Relaxed crystal structures

Ga6Al4O15 (C2/m), relaxed in r2SCAN:
{"group": "C2/m", "cell": {"a": 60.507, "b": 2.985, "c": 5.727, "beta": 103.8}, "sites": [["Ga", "4i", 0.0183, 0, 0.7948], ["Ga", "4i", 0.0329, 0.5, 0.3186], ["Ga", "4i", 0.0703, 0, 0.694], ["Ga", "4i", 0.0849, 0.5, 0.2179], ["Ga", "4i", 0.1215, 0.5, 0.8069], ["Ga", "4i", 0.136, 0, 0.3326], ["Al", "4i", 0.1724, 0.5, 0.7004], ["Al", "4i", 0.1848, 0, 0.2141], ["Al", "4i", 0.22, 0, 0.8041], ["Al", "4i", 0.2324, 0.5, 0.3201], ["O", "4i", 0.0003, 0.5, 0.7423], ["O", "4i", 0.0339, 0, 0.1097], ["O", "4i", 0.0359, 0, 0.5691], ["O", "4i", 0.0673, 0.5, 0.4436], ["O", "4i", 0.0693, 0.5, 0.903], ["O", "4i", 0.1029, 0, 0.271], ["O", "4i", 0.1035, 0, 0.7541], ["O", "4i", 0.137, 0.5, 0.122], ["O", "4i", 0.1394, 0.5, 0.5843], ["O", "4i", 0.1698, 0, 0.4519], ["O", "4i", 0.1718, 0, 0.9028], ["O", "4i", 0.2009, 0.5, 0.2637], ["O", "4i", 0.2039, 0.5, 0.7549], ["O", "4i", 0.233, 0, 0.1156], ["O", "4i", 0.2353, 0, 0.5685]]}

Al6Ge4O15 (R3), relaxed in r2SCAN:
{"group": "R3", "cell": {"a": 4.808, "c": 41.222}, "sites": [["Al", "3a", 0, 0, 0.3333], ["Al", "3a", 0, 0, 0.6667], ["Al", "3a", 0, 0, 0.4693], ["Al", "3a", 0, 0, 0.5305], ["Al", "3a", 0, 0, 0.8101], ["Al", "3a", 0, 0, 0.1897], ["Ge", "3a", 0, 0, 0.041], ["Ge", "3a", 0, 0, 0.9589], ["Ge", "3a", 0, 0, 0.0996], ["Ge", "3a", 0, 0, 0.9002], ["O", "9b", 0.6553, 0.0001, 0.9747], ["O", "9b", 0.3449, -0.0001, 0.0253], ["O", "9b", 0.3498, 0.34, 0.1149], ["O", "9b", 0.6436, 0.6667, 0.1666], ["O", "9b", 0.6764, -0.0066, 0.2182]]}

Ga6Ge4O15 (P3), relaxed in r2SCAN:
{"group": "P3", "cell": {"a": 4.985, "c": 14.074}, "sites": [["Ga", "1b", "1/3", "2/3", 0.9822], ["Ga", "1c", "2/3", "1/3", 0.0279], ["Ga", "1b", "1/3", "2/3", 0.179], ["Ga", "1c", "2/3", "1/3", 0.8311], ["Ga", "1a", 0, 0, 0.1527], ["Ga", "1a", 0, 0, 0.8575], ["Ge", "1c", "2/3", "1/3", 0.2856], ["Ge", "1b", "1/3", "2/3", 0.7245], ["Ge", "1c", "2/3", "1/3", 0.4577], ["Ge", "1b", "1/3", "2/3", 0.5519], ["O", "3d", 0.6424, 0.6721, 0.0847], ["O", "3d", 0.3576, 0.3279, 0.9254], ["O", "3d", 0.6793, 0.0044, 0.2416], ["O", "3d", 0.3207, -0.0045, 0.7685], ["O", "3d", 0.3494, -0.0001, 0.5047]]}

Al6Sb4O15 (P3), relaxed in r2SCAN:
{"group": "P3", "cell": {"a": 4.846, "c": 16.547}, "sites": [["Al", "1b", "1/3", "2/3", 0], ["Al", "1c", "2/3", "1/3", -0.0001], ["Al", "1a", 0, 0, 0.4245], ["Al", "1a", 0, 0, 0.5762], ["Al", "1c", "2/3", "1/3", 0.4434], ["Al", "1b", "1/3", "2/3", 0.5572], ["Sb", "1a", 0, 0, 0.1218], ["Sb", "1a", 0, 0, 0.8781], ["Sb", "1b", "1/3", "2/3", 0.3132], ["Sb", "1c", "2/3", "1/3", 0.6875], ["O", "3d", 0.3526, 0.0002, 0.063], ["O", "3d", 0.6474, -0.0002, 0.9369], ["O", "3d", 0.9757, 0.6573, 0.3715], ["O", "3d", 0.3099, 0, 0.5003], ["O", "3d", 0.3184, 0.3427, 0.6291]]}

Al6As4O15 (P-1), relaxed in r2SCAN:
{"group": "P-1", "cell": {"a": 4.809, "b": 9.844, "c": 7.653, "alpha": 95.99, "beta": 69.69, "gamma": 76.02}, "sites": [["Al", "2i", 0.4268, 0.1432, 0.0072], ["Al", "2i", 0.8405, 0.2942, 0.0078], ["Al", "2i", 0.1321, 0.453, 0.2603], ["As", "2i", 0.8333, 0.0399, 0.2655], ["As", "2i", 0.4768, 0.3619, 0.7143], ["O", "2i", 0.0011, 0.1699, 0.1512], ["O", "2i", 0.5739, 0.019, 0.147], ["O", "2i", 0.1488, 0.877, 0.1484], ["O", "2i", 0.4442, 0.3015, 0.1464], ["O", "2i", 0.2653, 0.2678, 0.8685], ["O", "2i", 0.8187, 0.4628, 0.1808], ["O", "2i", 0.7262, 0.4014, 0.8307], ["O", "1g", 0, 0.5, 0.5]]}

Al6As4O15 (P-1), relaxed in HSEsol:
{"group": "P-1", "cell": {"a": 4.774, "b": 9.77, "c": 7.623, "alpha": 95.95, "beta": 69.62, "gamma": 76.03}, "sites": [["Al", "2i", 0.4272, 0.143, 0.007], ["Al", "2i", 0.841, 0.2942, 0.0076], ["Al", "2i", 0.1306, 0.4527, 0.2604], ["As", "2i", 0.8325, 0.04, 0.265], ["As", "2i", 0.4785, 0.3618, 0.7148], ["O", "2i", 0.0007, 0.1694, 0.1508], ["O", "2i", 0.5745, 0.0189, 0.1469], ["O", "2i", 0.1477, 0.8774, 0.1483], ["O", "2i", 0.4442, 0.3011, 0.1467], ["O", "2i", 0.266, 0.2683, 0.8691], ["O", "2i", 0.8158, 0.4634, 0.1817], ["O", "2i", 0.7268, 0.4012, 0.8307], ["O", "1g", 0, 0.5, 0.5]]}

Ga6As4O15 (P-1), relaxed in r2SCAN:
{"group": "P-1", "cell": {"a": 4.95, "b": 10.145, "c": 7.913, "alpha": 95.23, "beta": 69.8, "gamma": 76.15}, "sites": [["Ga", "2i", 0.425, 0.1418, 0.0093], ["Ga", "2i", 0.84, 0.2947, 0.0086], ["Ga", "2i", 0.1338, 0.4518, 0.2601], ["As", "2i", 0.8409, 0.035, 0.2603], ["As", "2i", 0.4673, 0.3664, 0.7213], ["O", "2i", -0.0008, 0.1652, 0.1534], ["O", "2i", 0.5815, 0.0159, 0.1502], ["O", "2i", 0.1459, 0.8783, 0.1479], ["O", "2i", 0.4456, 0.2976, 0.1529], ["O", "2i", 0.2633, 0.2737, 0.8719], ["O", "2i", 0.8146, 0.4645, 0.1809], ["O", "2i", 0.7107, 0.402, 0.8333], ["O", "1g", 0, 0.5, 0.5]]}

Al6As4O15 (P-1), relaxed in r2SCAN:
{"group": "P-1", "cell": {"a": 4.808, "b": 19.096, "c": 7.515, "alpha": 101.23, "beta": 106.98, "gamma": 90.19}, "sites": [["Al", "2i", 0.751, 0.0353, 0.0008], ["Al", "2i", 0.7589, 0.179, 0.0103], ["Al", "2i", 0.2482, 0.2552, 0.0114], ["Al", "2i", 0.8737, 0.3334, 0.2647], ["Al", "2i", 0.7635, 0.4598, 1.0004], ["Al", "2i", 0.1321, 0.3821, 0.7436], ["As", "2i", 0.374, 0.1278, 0.2685], ["As", "2i", 0.133, 0.0889, 0.7383], ["As", "2i", 0.6227, 0.2894, 0.719], ["As", "2i", 0.382, 0.4269, 0.2871], ["O", "2i", 0.4915, 0.1927, 0.1543], ["O", "2i", 0.985, 0.1174, 0.1517], ["O", "2i", 0.4872, 0.0462, 0.1487], ["O", "2i", 0.0153, 0.0248, 0.8539], ["O", "2i", 0.5229, 0.0974, 0.8577], ["O", "2i", 0.0165, 0.1701, 0.8556], ["O", "2i", 0.996, 0.2581, 0.1505], ["O", "2i", 0.5197, 0.2417, 0.872], ["O", "2i", 0.4857, 0.3393, 0.1831], ["O", "2i", 0.0094, 0.3092, 0.8349], ["O", "2i", 0.0059, 0.4581, 0.8522], ["O", "2i", 0.4859, 0.4753, 0.1357], ["O", "2i", 0.5209, 0.377, 0.8242], ["O", "2i", 0.9967, 0.4053, 0.1713], ["O", "2i", 1.0044, 0.3577, 0.5039]]}

Al6As4O15 (C2/c), relaxed in r2SCAN:
{"group": "C2/c", "cell": {"a": 19.108, "b": 4.808, "c": 14.338, "beta": 101.79}, "sites": [["Al", "8f", 0.8216, 0.2525, 0.0038], ["Al", "8f", 0.8971, 0.7419, 0.0041], ["Al", "8f", 0.9765, 0.2527, 0.1302], ["As", "8f", 0.7696, 0.7497, 0.1328], ["As", "8f", 0.931, 0.2506, 0.8571], ["O", "8f", 0.8347, 0.9194, 0.0758], ["O", "8f", 0.7593, 0.4143, 0.0736], ["O", "8f", 0.6883, 0.9193, 0.0741], ["O", "8f", 0.9006, 0.4257, 0.0735], ["O", "8f", 0.8841, 0.0766, 0.9344], ["O", "8f", 0.9813, 0.8997, 0.0908], ["O", "8f", 0.9508, 0.5835, 0.9156], ["O", "4e", 0, 0.2809, 0.25]]}

Al6As4O15 (C2221), relaxed in r2SCAN:
{"group": "C222_1", "cell": {"a": 4.807, "b": 19.119, "c": 13.974}, "sites": [["Al", "4b", 0, 0.6368, 0.25], ["Al", "4b", 0, 0.0626, 0.25], ["Al", "4b", 0, 0.779, 0.25], ["Al", "4b", 0, 0.3553, 0.25], ["Al", "8c", 0.5038, 0.0033, 0.1204], ["As", "8c", -0.0003, 0.209, 0.1165], ["As", "8c", 0.498, 0.4131, 0.1049], ["O", "8c", 0.1698, 0.1364, 0.1734], ["O", "8c", 0.6646, 0.2092, 0.1761], ["O", "8c", 0.1693, 0.2825, 0.1758], ["O", "8c", 0.6797, 0.0679, 0.1817], ["O", "8c", 0.1512, 0.9914, 0.159], ["O", "8c", 0.6702, 0.3512, 0.1787], ["O", "8c", 0.1648, 0.4227, 0.1647], ["O", "4a", 0.5366, 0, 0]]}

Fe6As4O15 (P-1), relaxed in r2SCAN:
{"group": "P-1", "cell": {"a": 5.016, "b": 10.253, "c": 8.034, "alpha": 95.47, "beta": 69.03, "gamma": 76.11}, "sites": [["Fe", "2i", 0.4275, 0.141, 0.0095], ["Fe", "2i", 0.837, 0.2948, 0.0101], ["Fe", "2i", 0.1237, 0.4553, 0.2608], ["As", "2i", 0.8343, 0.0367, 0.2618], ["As", "2i", 0.4764, 0.3646, 0.7224], ["O", "2i", 0.9939, 0.1625, 0.1541], ["O", "2i", 0.5826, 0.0184, 0.1529], ["O", "2i", 0.1371, 0.8821, 0.1484], ["O", "2i", 0.437, 0.3012, 0.1548], ["O", "2i", 0.2724, 0.2751, 0.8719], ["O", "2i", 0.8006, 0.4671, 0.1843], ["O", "2i", 0.7188, 0.3984, 0.831], ["O", "1g", 0, 0.5, 0.5]]}
